Relaxed structures: PdRuF6

Films of PdRuF6 with (10-10) faces were cut to different thicknesses. Each has the bulk's composition, and bare surfaces. The in-plane lattice was held at the bulk's, and all atoms relaxed.

PdRuF6 (R-3), spin-polarized, relaxed in PBEsol:
{"group": "R-3", "cell": {"a": 5.023, "c": 14.08}, "sites": [["F", "18f", 0.0042, 0.6912, 0.4206], ["Pd", "3a", 0, 0, 0], ["Ru", "3b", 0, 0, 0.5]]}

The (10-10) surface of PdRuF6 (R-3), 4.3 Å film, spin-polarized, relaxed in PBEsol:
24
Lattice="14.0785 0 0 0 5.023 0 0 0 16.1124" pbc="T T F"
F 11.236 1.627 4.291
F 9.305 3.287 5.13
F 11.908 3.92 5.429
Ru 10.806 2.504 5.833
F 9.707 0.951 6.315
F 2.842 4.19 6.479
F 12.301 1.641 6.722
F 0.758 0.694 7.24
F 3.349 1.561 7.544
Pd 13.9 2.603 7.533
F 10.422 3.345 7.56
Ru 2.346 0 8.056
Pd 9.386 0 8.056
F 8.349 1.678 8.552
Pd 4.871 2.42 8.579
F 1.343 3.462 8.568
F 3.935 4.329 8.872
F 6.47 3.382 9.39
F 1.851 0.833 9.633
F 9.065 4.072 9.797
Ru 7.965 2.519 10.279
F 6.863 1.103 10.683
F 9.466 1.736 10.982
F 7.536 3.396 11.821

The (10-10) surface of PdRuF6 (R-3), 4.3 Å film, spin-polarized, relaxed in r2SCAN:
24
Lattice="14.1847 0 0 0 5.0305 0 0 0 16.1124" pbc="T T F"
F 11.311 1.69 4.233
F 9.425 3.367 5.123
F 12.034 3.923 5.466
Ru 10.896 2.515 5.805
F 9.786 0.997 6.266
F 2.835 4.181 6.484
F 12.374 1.617 6.67
F 0.757 0.647 7.258
F 3.344 1.556 7.522
Pd 13.999 2.625 7.509
F 10.531 3.305 7.544
Ru 2.364 0 8.056
Pd 9.456 0 8.056
F 8.382 1.726 8.569
Pd 4.914 2.405 8.603
F 1.384 3.475 8.59
F 3.972 4.384 8.854
F 6.539 3.414 9.442
F 1.893 0.85 9.628
F 9.127 4.033 9.846
Ru 8.017 2.516 10.307
F 6.879 1.108 10.647
F 9.488 1.664 10.989
F 7.602 3.341 11.879

The (10-10) surface of PdRuF6 (R-3), 5.8 Å film, spin-polarized, relaxed in PBEsol:
32
Lattice="14.0785 0 0 0 5.023 0 0 0 17.5621" pbc="T T F"
F 2.659 3.899 5.243
F 4.374 0.824 6.044
F 4.947 3.383 6.428
Pd 6.012 1.748 6.848
F 12.539 0.173 6.868
Ru 3.346 4.418 6.867
F 7.109 0.154 7.102
F 1.882 0.471 7.167
F 9.982 0.807 7.283
F 7.535 2.66 7.5
Ru 11.711 1.579 7.708
F 13.446 2.472 7.678
F 2.458 2.971 7.76
F 10.833 3.191 7.868
F 4.19 4.991 8.43
Pd 8.509 0.099 8.525
Pd 0.876 2.413 9.038
F 5.196 2.544 9.132
F 12.631 4.344 9.694
F 6.927 4.563 9.802
F 10.018 0.039 9.884
Ru 11.753 0.933 9.854
F 1.851 4.874 10.062
F 13.482 1.704 10.279
F 7.504 2.041 10.395
F 2.277 2.357 10.46
Pd 3.374 0.764 10.714
F 10.925 2.338 10.694
Ru 6.04 3.116 10.695
F 4.438 4.151 11.134
F 5.012 1.687 11.518
F 6.727 3.636 12.319

The (10-10) surface of PdRuF6 (R-3), 5.8 Å film, spin-polarized, relaxed in r2SCAN:
32
Lattice="14.1847 0 0 0 5.0305 0 0 0 17.5621" pbc="T T F"
F 2.741 3.869 5.251
F 4.447 0.799 6.012
F 5.009 3.376 6.493
F 12.662 0.175 6.888
Pd 6.1 1.715 6.854
Ru 3.415 4.428 6.865
F 7.2 0.103 7.042
F 1.965 0.497 7.123
F 10.089 0.791 7.265
F 7.613 2.604 7.586
Ru 11.813 1.586 7.697
F 13.554 2.492 7.694
F 2.516 3.017 7.784
F 10.919 3.192 7.862
F 4.245 5.024 8.424
Pd 8.584 0.045 8.486
Pd 0.872 2.47 9.076
F 5.212 2.522 9.138
F 12.722 4.354 9.7
F 6.94 4.529 9.778
F 10.088 0.023 9.868
Ru 11.828 0.929 9.865
F 1.844 4.942 9.976
F 13.553 1.724 10.297
F 7.491 2.018 10.439
F 2.256 2.413 10.52
Pd 3.356 0.8 10.708
F 10.979 2.34 10.674
Ru 6.042 3.117 10.697
F 4.447 4.17 11.069
F 5.009 1.716 11.55
F 6.715 3.677 12.311

The (10-10) surface of PdRuF6 (R-3), 7.2 Å film, spin-polarized, relaxed in PBEsol:
40
Lattice="14.0785 0 0 0 5.023 0 0 0 19.0118" pbc="T T F"
F 12.815 1.108 6.22
F 5.741 3.886 6.273
Pd 4.674 2.406 6.635
F 10.616 4.026 6.609
F 8.29 0.625 6.672
Ru 11.767 2.531 6.674
F 3.531 0.767 6.753
F 1.334 4.331 6.75
F 13.078 3.385 7.809
F 10.559 1.559 7.883
F 1.307 1.594 8.109
F 3.464 3.469 8.126
Ru 2.376 5.015 8.102
Pd 9.324 4.986 8.093
F 5.989 1.634 8.193
F 8.19 3.223 8.157
F 5.912 4.055 9.395
F 3.541 0.807 9.46
F 12.809 0.773 9.529
Pd 0 2.512 9.506
Ru 7.039 2.512 9.506
F 1.269 4.25 9.482
F 8.166 0.968 9.617
F 10.537 4.216 9.552
F 8.089 3.389 10.819
Pd 4.754 0.037 10.918
Ru 11.702 0.008 10.91
F 10.615 1.554 10.886
F 5.888 1.8 10.855
F 12.772 3.429 10.902
F 3.52 3.464 11.129
F 1 1.638 11.203
F 12.745 0.692 12.262
Ru 2.311 2.492 12.337
F 10.547 4.256 12.259
F 5.789 4.398 12.34
F 3.462 0.997 12.403
Pd 9.405 2.617 12.376
F 8.338 1.137 12.738
F 1.263 3.915 12.792
